Relaxed surfaces of CsErCdTe3 (Cmcm)

Miller indices refer to the conventional cell with roughly a = 4.5 Å, b = 17.1 Å, c = 11.8 Å. A slab's termination, or an adsorbate's site, needn't be the most stable one. Unless it was free, the lattice is the bulk crystal's, which may come from another functional.

A (010) slab (8 Cd, 8 Cs, 8 Er and 24 Te atoms), relaxed in r2SCAN:
48
Lattice="9.0042 0 0 0 11.8017 0 0 0 33.5281" pbc="T T F"
Cs 6.711 2.95 8.581
Cs 0.048 8.851 8.698
Te 0.002 0.505 10.418
Te 4.495 0.494 10.436
Te 0.002 5.395 10.418
Te 4.495 5.407 10.436
Te 2.321 8.851 11.479
Te 6.696 8.851 11.452
Cd 4.431 2.95 11.741
Cd 0.058 2.95 11.776
Er 2.267 5.907 12.506
Er 6.737 5.906 12.502
Er 2.267 11.795 12.506
Er 6.737 11.796 12.502
Cd 8.999 8.851 13.155
Cd 4.52 8.851 13.291
Te 6.753 2.95 13.494
Te 2.248 2.95 13.572
Te 0 6.428 14.551
Te 4.503 6.402 14.597
Te 0 11.274 14.551
Te 4.503 11.3 14.597
Cs 4.53 2.95 16.734
Cs 8.973 2.95 16.718
Cs 2.223 8.851 16.795
Cs 6.785 8.851 16.811
Te 2.25 0.501 18.931
Te 2.25 5.4 18.931
Te 6.753 0.527 18.977
Te 6.753 5.373 18.977
Te 0 8.851 20.035
Te 4.505 8.851 19.956
Cd 2.233 2.95 20.237
Cd 6.758 2.95 20.373
Er 0.016 0.005 21.026
Er 4.486 0.007 21.022
Er 0.016 5.895 21.026
Er 4.486 5.894 21.022
Cd 2.322 8.851 21.787
Cd 6.695 8.851 21.752
Te 4.432 2.95 22.049
Te 0.057 2.95 22.076
Te 2.258 6.395 23.092
Te 6.752 6.406 23.11
Te 2.258 11.308 23.092
Te 6.752 11.296 23.11
Cs 6.705 2.95 24.83
Cs 0.043 8.851 24.947

A (010) slab (4 Cd, 4 Cs, 4 Er and 12 Te atoms), relaxed in r2SCAN with the first 10 atoms held:
24
Lattice="4.5021 0 0 0 11.8017 0 0 0 31.2957" pbc="T T F"
Er 2.251 0 12.485
Er 2.251 5.901 12.485
Cd 0 8.851 13.162
Te 2.251 2.95 13.566
Te 0 6.431 14.547
Te 0 11.271 14.547
Cs 0 2.95 16.749
Cs 2.251 8.851 16.779
Te 2.251 0.53 18.981
Te 2.251 5.371 18.981
Cs 2.251 2.95 8.429
Cs 0 8.851 8.416
Te 0 0.549 10.357
Te 0 5.352 10.357
Te 2.251 8.851 11.381
Cd 0 2.95 11.849
Te 0 8.851 19.925
Cd 2.251 2.95 20.448
Er 0 5.914 21.09
Er 0 11.788 21.09
Cd 2.251 8.851 21.806
Te 0 2.95 22.177
Te 2.251 6.394 23.065
Te 2.251 11.308 23.065

A (130) slab (6 Cd, 6 Cs, 6 Er and 18 Te atoms), relaxed in r2SCAN with the first 12 atoms held:
36
Lattice="10.9022 0 0 0 11.8017 0 0 0 26.144" pbc="T T F"
Cd 4.462 2.95 11.724
Cs 8.696 2.95 12.198
Te 1.687 2.95 12.402
Te 5.549 0.53 12.582
Te 5.549 5.371 12.582
Er 2.536 0 13.072
Er 2.536 5.901 13.072
Te 10.425 6.431 13.562
Te 10.425 11.271 13.562
Te 3.384 8.851 13.742
Cs 7.278 8.851 13.946
Cd 0.61 8.851 14.42
Cd 7.225 2.95 8.532
Cs 0.5 2.95 8.642
Te 4.412 2.95 8.827
Te 8.172 0.455 8.857
Te 8.172 5.446 8.857
Er 5.337 5.908 9.724
Er 5.337 11.794 9.724
Te 6.029 8.851 9.796
Te 2.306 6.395 10.032
Cs 10.034 8.851 9.987
Te 2.306 11.307 10.032
Cd 3.394 8.851 10.82
Cd 1.678 2.95 15.324
Te 2.766 0.494 16.112
Te 2.766 5.406 16.112
Cs 5.94 2.95 16.157
Te 9.945 2.95 16.348
Er 10.637 0.007 16.42
Er 10.637 5.894 16.42
Te 7.802 6.356 17.287
Te 0.66 8.851 17.317
Te 7.802 11.346 17.287
Cs 4.572 8.851 17.502
Cd 8.749 8.851 17.612
